Relaxed structures: I4/mmm In(110) on Pnma ZrGe(001)

12 cells of In(110) on 5 of ZrGe(001), with [2-2-1] along [120]; the film is strained by +3.9% and +0.4% in the plane and −3.5% along its normal. The learned potential PET-MAD placed the film on the substrate, for up to three pairs of terminations. DFT then relaxed up to 6 Å on each side of the interface, with the rest of the substrate held and the rest of the film rigid, and the same atoms of each slab alone.

The interface (Ge50In60Zr50), relaxed in r2SCAN+rVV10:
160
Lattice="-7.8054 7.0806 0 -11.708 -7.0806 0 0 0 38.4" pbc="T T F"
Zr -10.73 -4.962 7.737
Ge -16.582 0.283 7.663
Ge -12.68 0.283 7.663
Ge -8.777 0.283 7.663
Ge -4.874 0.283 7.663
Ge -0.971 0.283 7.663
Zr -14.633 2.118 7.737
Zr -10.73 2.118 7.737
Zr -6.827 2.118 7.737
Zr -2.925 2.118 7.737
Ge -12.678 -3.12 8.263
Ge -8.775 -3.12 8.263
Ge -12.678 3.96 8.263
Ge -8.775 3.96 8.263
Ge -4.873 3.96 8.263
Zr -14.632 -1.252 8.838
Zr -10.729 -1.252 8.838
Zr -6.827 -1.252 8.838
Zr -2.924 -1.252 8.838
Zr -6.827 5.829 8.838
Zr -12.681 -5.785 10.278
Ge -14.635 -3.823 10.322
Ge -10.732 -3.823 10.322
Ge -6.83 -3.823 10.322
Zr -16.584 1.296 10.278
Zr -12.681 1.296 10.278
Zr -8.779 1.296 10.278
Zr -4.876 1.296 10.278
Ge -10.732 3.258 10.322
Ge -6.83 3.258 10.322
Ge -18.534 -0.32 11.425
Ge -14.631 -0.32 11.425
Ge -10.729 -0.32 11.425
Ge -6.826 -0.32 11.425
Ge -2.923 -0.32 11.425
Zr -16.584 -2.27 11.525
Zr -12.681 -2.27 11.525
Zr -8.778 -2.27 11.525
Zr -4.876 -2.27 11.525
Zr -8.778 4.811 11.525
Zr -10.732 -4.79 12.942
Zr -14.635 2.29 12.942
Zr -10.732 2.291 12.942
Zr -6.83 2.291 12.942
Zr -2.927 2.291 12.942
Ge -16.586 0.342 13.056
Ge -12.684 0.342 13.056
Ge -8.781 0.342 13.056
Ge -4.878 0.342 13.056
Ge -0.976 0.342 13.056
Ge -12.684 -3.198 14.114
Ge -8.781 -3.198 14.114
Ge -12.684 3.882 14.114
Ge -8.781 3.882 14.114
Ge -4.878 3.882 14.114
Zr -14.635 -1.25 14.228
Zr -10.732 -1.25 14.228
Zr -6.83 -1.25 14.228
Zr -2.927 -1.25 14.228
Zr -6.83 5.831 14.228
Zr -12.685 -5.816 15.643
Zr -16.589 1.262 15.644
Zr -12.688 1.267 15.647
Zr -8.794 1.27 15.642
Zr -4.881 1.268 15.64
Ge -14.638 -3.856 15.757
Ge -10.73 -3.869 15.795
Ge -6.832 -3.859 15.778
Ge -10.741 3.219 15.794
Ge -6.835 3.22 15.782
Ge -18.549 -0.312 16.824
Ge -14.627 -0.313 16.824
Ge -10.745 -0.305 16.838
Ge -6.839 -0.302 16.812
Ge -2.919 -0.306 16.836
Zr -16.592 -2.26 16.948
Zr -12.684 -2.265 16.928
Zr -8.789 -2.256 16.931
Zr -4.881 -2.243 16.933
Zr -8.791 4.817 16.94
Zr -2.918 2.299 18.307
Zr -10.731 -4.767 18.395
Zr -14.631 2.298 18.353
Zr -10.754 2.334 18.394
Zr -6.863 2.323 18.364
Ge -16.593 0.354 18.52
Ge -8.803 0.368 18.529
Ge -4.891 0.391 18.517
Ge -12.671 0.371 18.589
Ge -0.946 0.362 18.583
Ge -12.771 -3.265 19.527
Zr -6.845 -1.253 19.549
Ge -12.749 3.86 19.536
Ge -8.745 -3.268 19.55
Zr -10.75 -1.353 19.579
Zr -14.653 -1.266 19.584
Zr -2.948 -1.231 19.627
Ge -8.812 3.845 19.586
Ge -4.85 3.75 19.579
Zr -6.813 5.7 19.554
In -2.754 1.55 21.328
In -10.009 0.839 21.448
In -14.371 1.747 21.42
In -6.909 1.927 21.424
In -17.435 0.586 21.523
In -11.028 -3.892 21.634
In -11.057 3.663 21.776
In -12.775 -0.991 21.931
In -8.641 6.169 21.91
In -8.42 -1.808 22.046
In -5.1 -0.714 21.966
In -16.088 -2.198 22.137
In -13.54 -3.703 23.725
In -6.797 4.51 23.715
In -8.658 -4.637 23.806
In -5.893 -3.148 23.755
In -4.7 1.881 23.789
In -9.11 2.646 23.817
In -10.643 -1.836 23.962
In -12.027 1.245 23.967
In -2.881 -1.053 24.076
In -11.494 -6.23 24.182
In -14.83 -0.372 24.187
In -7.312 0.06 24.176
In -10.679 -3.8 26.336
In -15.232 -2.62 26.336
In -7.752 -2.03 26.336
In -12.305 -0.849 26.336
In -4.825 -0.259 26.336
In -16.858 0.331 26.336
In -9.378 0.921 26.336
In -1.898 1.511 26.336
In -13.931 2.101 26.336
In -6.451 2.691 26.336
In -11.004 3.871 26.336
In -8.077 5.641 26.336
In -11.329 -6.167 28.588
In -8.401 -4.397 28.588
In -12.955 -3.217 28.588
In -5.474 -2.627 28.588
In -10.028 -1.447 28.588
In -2.547 -0.857 28.588
In -14.581 -0.266 28.588
In -7.101 0.324 28.588
In -11.654 1.504 28.588
In -4.174 2.094 28.588
In -8.727 3.274 28.588
In -5.8 5.044 28.588
In -10.678 -3.801 30.865
In -15.231 -2.621 30.865
In -7.751 -2.031 30.865
In -12.304 -0.851 30.865
In -4.824 -0.26 30.865
In -16.857 0.33 30.865
In -9.377 0.92 30.865
In -1.897 1.51 30.865
In -13.93 2.1 30.865
In -6.45 2.69 30.865
In -11.003 3.87 30.865
In -8.076 5.64 30.865

The strained slab of I4/mmm In(110) alone (In60), relaxed in r2SCAN+rVV10:
60
Lattice="-7.8054 7.0806 0 -11.708 -7.0806 0 0 0 22.4" pbc="T T F"
In -11.043 -3.9 6.617
In -15.596 -2.72 6.617
In -8.116 -2.13 6.617
In -12.669 -0.95 6.617
In -5.189 -0.36 6.617
In -17.222 0.23 6.617
In -9.742 0.82 6.617
In -2.262 1.411 6.617
In -14.295 2.001 6.617
In -6.815 2.591 6.617
In -11.368 3.771 6.617
In -8.441 5.541 6.617
In -11.694 -6.263 8.9
In -8.767 -4.493 8.9
In -13.32 -3.313 8.9
In -5.84 -2.723 8.9
In -10.393 -1.543 8.9
In -2.913 -0.953 8.9
In -14.946 -0.363 8.9
In -7.466 0.227 8.9
In -12.019 1.407 8.9
In -4.539 1.997 8.9
In -9.092 3.177 8.9
In -6.165 4.948 8.9
In -11.043 -3.903 11.2
In -15.596 -2.723 11.2
In -8.116 -2.133 11.2
In -12.669 -0.953 11.2
In -5.189 -0.363 11.2
In -17.222 0.227 11.2
In -9.742 0.817 11.2
In -2.262 1.407 11.2
In -14.295 1.997 11.2
In -6.815 2.587 11.2
In -11.368 3.768 11.2
In -8.441 5.538 11.2
In -11.692 -6.27 13.452
In -8.765 -4.5 13.452
In -13.319 -3.32 13.452
In -5.838 -2.73 13.452
In -10.391 -1.55 13.452
In -2.911 -0.96 13.452
In -14.945 -0.37 13.452
In -7.465 0.22 13.452
In -12.018 1.4 13.452
In -4.537 1.99 13.452
In -9.091 3.171 13.452
In -6.164 4.941 13.452
In -11.041 -3.904 15.729
In -15.595 -2.724 15.729
In -8.114 -2.134 15.729
In -12.668 -0.954 15.729
In -5.187 -0.364 15.729
In -17.221 0.226 15.729
In -9.741 0.816 15.729
In -2.26 1.406 15.729
In -14.294 1.996 15.729
In -6.814 2.587 15.729
In -11.367 3.767 15.729
In -8.44 5.537 15.729
